Relaxed surfaces of TiSi (Fm-3m)

Miller indices refer to the conventional cell with roughly a = 5.1 Å. A slab's termination, or an adsorbate's site, needn't be the most stable one. Unless it was free, the lattice is the bulk crystal's, which may come from another functional.

A (100) slab (6 Si and 6 Ti atoms), relaxed in r2SCAN:
12
Lattice="3.5985 0 0 0 3.5985 0 0 0 27.4225" pbc="T T F"
Si 0 0 7.174
Ti 1.799 1.799 7.471
Ti 0 0 9.859
Si 1.799 1.799 9.953
Si 0 0 12.39
Ti 1.799 1.799 12.486
Ti 0 0 14.936
Si 1.799 1.799 15.032
Si 0 0 17.47
Ti 1.799 1.799 17.564
Ti 0 0 19.952
Si 1.799 1.799 20.248
